Relaxed structures: Fm-3m HoAs(100) on P63/mmc Ru(0001)

6 cells of HoAs(100) on 15 of Ru(0001), with [01-1] along [11-20]; the film is strained by −0.7% and −4.4% in the plane and +0.9% along its normal. The learned potential PET-MAD placed the film on the substrate, for up to three pairs of terminations. DFT then relaxed up to 6 Å on each side of the interface, with the rest of the substrate held and the rest of the film rigid, and the same atoms of each slab alone.

The interface (24 As, 24 Ho and 90 Ru atoms), relaxed in r2SCAN+rVV10:
138
Lattice="-8.0975 0 0 4.0488 -11.6877 0 0 0 35.84" pbc="T T F"
Ru -4.048 -10.131 6.978
Ru -1.349 -10.131 6.978
Ru 1.35 -10.131 6.978
Ru -2.698 -7.793 6.978
Ru 0.001 -7.793 6.978
Ru 2.7 -7.793 6.978
Ru -4.048 -5.455 6.978
Ru -1.349 -5.455 6.978
Ru 1.35 -5.455 6.978
Ru -5.397 -3.118 6.978
Ru -2.698 -3.118 6.978
Ru 0.001 -3.118 6.978
Ru -6.747 -0.78 6.978
Ru -4.048 -0.78 6.978
Ru -1.349 -0.78 6.978
Ru -2.699 -10.908 9.03
Ru 0 -10.908 9.03
Ru 2.699 -10.908 9.03
Ru -4.049 -8.571 9.03
Ru -1.349 -8.571 9.03
Ru 1.35 -8.571 9.03
Ru -5.398 -6.233 9.03
Ru -2.699 -6.233 9.03
Ru 0 -6.233 9.03
Ru -4.049 -3.896 9.03
Ru -1.349 -3.896 9.03
Ru 1.35 -3.896 9.03
Ru -5.398 -1.558 9.03
Ru -2.699 -1.558 9.03
Ru 0 -1.558 9.03
Ru -4.049 -10.13 11.181
Ru -1.35 -10.13 11.181
Ru 1.349 -10.13 11.181
Ru -2.7 -7.793 11.181
Ru -0.001 -7.793 11.181
Ru 2.699 -7.793 11.181
Ru -4.049 -5.455 11.181
Ru -1.35 -5.455 11.181
Ru 1.349 -5.455 11.181
Ru -5.399 -3.118 11.181
Ru -2.7 -3.118 11.181
Ru -0.001 -3.118 11.181
Ru -6.749 -0.78 11.181
Ru -4.049 -0.78 11.181
Ru -1.35 -0.78 11.181
Ru -2.698 -10.926 13.338
Ru 0 -10.929 13.337
Ru 2.7 -10.934 13.344
Ru -4.046 -8.583 13.33
Ru -1.349 -8.576 13.32
Ru 1.344 -8.58 13.332
Ru -5.397 -6.253 13.337
Ru -2.696 -6.248 13.341
Ru -0.004 -6.248 13.339
Ru -4.045 -3.911 13.321
Ru -1.349 -3.907 13.337
Ru 1.346 -3.909 13.321
Ru -5.398 -1.561 13.338
Ru -2.703 -1.569 13.342
Ru 0 -1.57 13.341
Ru -4.045 -10.143 15.439
Ru -1.348 -10.11 15.417
Ru 1.347 -10.145 15.44
Ru -4.051 -5.465 15.436
Ru 1.353 -5.467 15.437
Ru -5.399 -3.119 15.411
Ru -2.703 -7.79 15.465
Ru 0.002 -7.788 15.465
Ru 2.7 -7.807 15.458
Ru -1.348 -5.449 15.455
Ru -2.706 -3.119 15.459
Ru 0.006 -3.118 15.461
Ru -6.747 -0.785 15.482
Ru -4.051 -0.784 15.484
Ru -1.351 -0.798 15.488
Ru -6.723 -3.913 17.445
Ru -4.075 -3.914 17.448
Ru -2.668 -10.888 17.47
Ru -0.03 -10.883 17.475
Ru 2.698 -10.922 17.539
Ru -4.071 -8.602 17.509
Ru -1.352 -8.57 17.526
Ru 1.376 -8.606 17.506
Ru -5.4 -6.237 17.544
Ru -2.713 -6.207 17.519
Ru 0.011 -6.204 17.52
Ru -1.35 -3.917 17.558
Ru -5.403 -1.583 17.596
Ru -2.692 -1.563 17.56
Ru -0.008 -1.564 17.56
As 2.694 -9.431 19.668
As -1.355 -5.543 19.652
As -1.352 -9.541 19.843
As -1.353 -1.688 19.792
As -5.402 -5.543 19.986
Ho -3.399 -11.442 20.135
Ho 0.693 -11.445 20.138
Ho -3.366 -7.5 20.101
Ho 0.658 -7.499 20.101
Ho -3.393 -3.594 20.128
Ho 0.686 -3.595 20.125
As -5.402 -1.652 20.118
As -3.394 -11.395 22.936
As 0.685 -11.394 22.937
Ho -1.354 -9.452 22.897
Ho 2.693 -9.448 22.929
As -3.371 -7.511 22.92
As 0.663 -7.511 22.921
Ho -5.403 -5.568 22.893
Ho -1.354 -5.562 22.938
As -3.365 -3.619 22.938
As 0.656 -3.619 22.936
Ho -5.404 -1.662 22.927
Ho -1.354 -1.667 22.925
Ho -3.378 -11.403 25.813
Ho 0.67 -11.403 25.813
As -1.355 -9.455 25.782
As 2.694 -9.455 25.782
Ho -3.378 -7.507 25.813
Ho 0.67 -7.507 25.813
As -5.404 -5.559 25.782
As -1.355 -5.559 25.782
Ho -3.378 -3.611 25.813
Ho 0.67 -3.611 25.813
As -5.404 -1.664 25.782
As -1.355 -1.664 25.782
Ho -1.355 -9.452 28.629
Ho 2.694 -9.452 28.629
Ho -5.404 -5.556 28.629
Ho -1.355 -5.556 28.629
Ho -5.404 -1.66 28.629
Ho -1.355 -1.66 28.629
As -3.378 -11.401 28.79
As 0.67 -11.401 28.79
As -3.378 -7.505 28.79
As 0.67 -7.505 28.79
As -3.378 -3.609 28.79
As 0.67 -3.609 28.79

The strained slab of Fm-3m HoAs(100) alone (24 As and 24 Ho atoms), relaxed in r2SCAN+rVV10:
48
Lattice="-8.0975 0 0 4.0488 -11.6877 0 0 0 22.4" pbc="T T F"
As -1.354 -9.428 6.792
As 2.695 -9.428 6.791
As -5.402 -5.532 6.792
As -1.354 -5.532 6.792
As -5.402 -1.636 6.791
As -1.354 -1.636 6.792
Ho -3.378 -11.376 6.967
Ho 0.671 -11.376 6.967
Ho -3.378 -7.48 6.967
Ho 0.671 -7.48 6.967
Ho -3.378 -3.584 6.967
Ho 0.671 -3.584 6.967
Ho -1.353 -9.429 9.744
Ho 2.696 -9.429 9.744
Ho -5.402 -5.534 9.744
Ho -1.353 -5.534 9.744
Ho -5.402 -1.637 9.744
Ho -1.353 -1.638 9.744
As -3.378 -11.377 9.787
As 0.671 -11.377 9.787
As -3.378 -7.481 9.787
As 0.671 -7.481 9.787
As -3.378 -3.586 9.787
As 0.671 -3.586 9.787
As -1.353 -9.432 12.646
As 2.696 -9.432 12.646
As -5.401 -5.537 12.646
As -1.353 -5.537 12.646
As -5.401 -1.641 12.646
As -1.353 -1.641 12.646
Ho -3.376 -11.38 12.677
Ho 0.673 -11.38 12.677
Ho -3.376 -7.484 12.677
Ho 0.673 -7.484 12.677
Ho -3.376 -3.588 12.677
Ho 0.673 -3.588 12.677
Ho -1.352 -9.429 15.493
Ho 2.696 -9.429 15.493
Ho -5.401 -5.533 15.493
Ho -1.352 -5.533 15.493
Ho -5.401 -1.637 15.493
Ho -1.352 -1.637 15.493
As -3.376 -11.378 15.654
As 0.673 -11.378 15.654
As -3.376 -7.482 15.654
As 0.673 -7.482 15.654
As -3.376 -3.586 15.654
As 0.673 -3.586 15.654
